Relaxed point defects in BiRe2O6 (C2/c)

Each is one defect in a periodic cell, named by the atoms that it adds and removes. Nearby atoms may have rearranged, and its site needn't be the most stable one. Unless it was free, the lattice is the bulk crystal's, which may come from another functional.

One O vacancy (Bi8O47Re16, net moment 0.2 μB), relaxed in r2SCAN:
71
Lattice="8.0462 2.4648 -5.197 8.028 2.4648 5.8705 8.0371 -7.3943 0.3368" pbc="T T T"
O 9.191 1.98 -4.657
O 13.872 -2.333 -4.315
Bi 16.069 -3.797 -3.467
O 11.536 -2.368 -3.218
O 10.313 0.129 -2.965
O 6.905 2.009 -2.945
Re 13.178 -1.304 -2.821
O 14.96 -0.489 -2.579
O 9.198 -1.993 -1.932
O 5.817 -0.125 -1.898
Re 10.96 -6.093 -1.709
Re 10.976 -1.158 -1.697
O 17.241 -4.419 -1.579
O 13.847 -2.598 -1.563
O 13.86 2.341 -1.556
Re 19.031 -3.606 -1.361
O 12.605 -5.025 -1.315
O 12.621 -0.093 -1.299
Bi 8.05 -3.585 -1.08
Bi 8.095 1.37 -1.05
O 3.496 -0.089 -0.783
Bi 16.091 -1.127 -0.659
O 11.514 -2.559 -0.458
Re 5.148 -1.153 -0.4
O 11.511 2.381 -0.445
O 10.286 -5.067 -0.201
O 6.918 -2.001 -0.174
O 10.289 -0.128 -0.206
Re 13.157 -3.628 -0.075
O 19.57 -0.088 -0.103
Re 13.164 1.313 -0.06
O 14.909 -4.494 0.148
O 18.371 -2.567 0.115
O 14.943 0.469 0.182
Re 21.212 -1.152 0.288
Re 2.959 -1.297 0.746
O 9.186 -2.959 0.834
O 5.833 0.142 0.881
O 9.117 1.929 0.892
Re 10.966 -3.778 1.064
O 4.596 -2.36 1.134
Re 10.939 1.159 1.079
O 13.823 -2.341 1.201
O 17.236 -0.46 1.187
O 13.848 2.593 1.213
Re 19.004 -1.313 1.414
O 12.621 -4.831 1.455
O 12.596 0.105 1.457
Bi 8.059 -1.393 1.73
O 20.664 -2.374 1.796
O 3.478 0.097 1.989
Bi 16.082 1.11 2.066
Bi 15.674 -4.163 2.276
O 11.509 -2.37 2.312
O 11.509 2.558 2.311
Re 5.173 1.17 2.37
O 10.307 -4.797 2.563
O 10.28 0.118 2.574
Re 13.156 -1.3 2.697
Re 13.16 3.622 2.707
O 18.347 -2.339 2.912
O 14.931 -0.458 2.934
O 9.191 -2.011 3.628
Re 10.964 -1.162 3.842
O 17.233 -4.528 3.989
O 13.849 -2.591 3.974
O 12.66 -5.015 4.219
O 12.603 -0.09 4.23
Bi 8.119 1.306 4.606
O 10.266 -0.106 5.335
O 14.959 -4.446 5.677
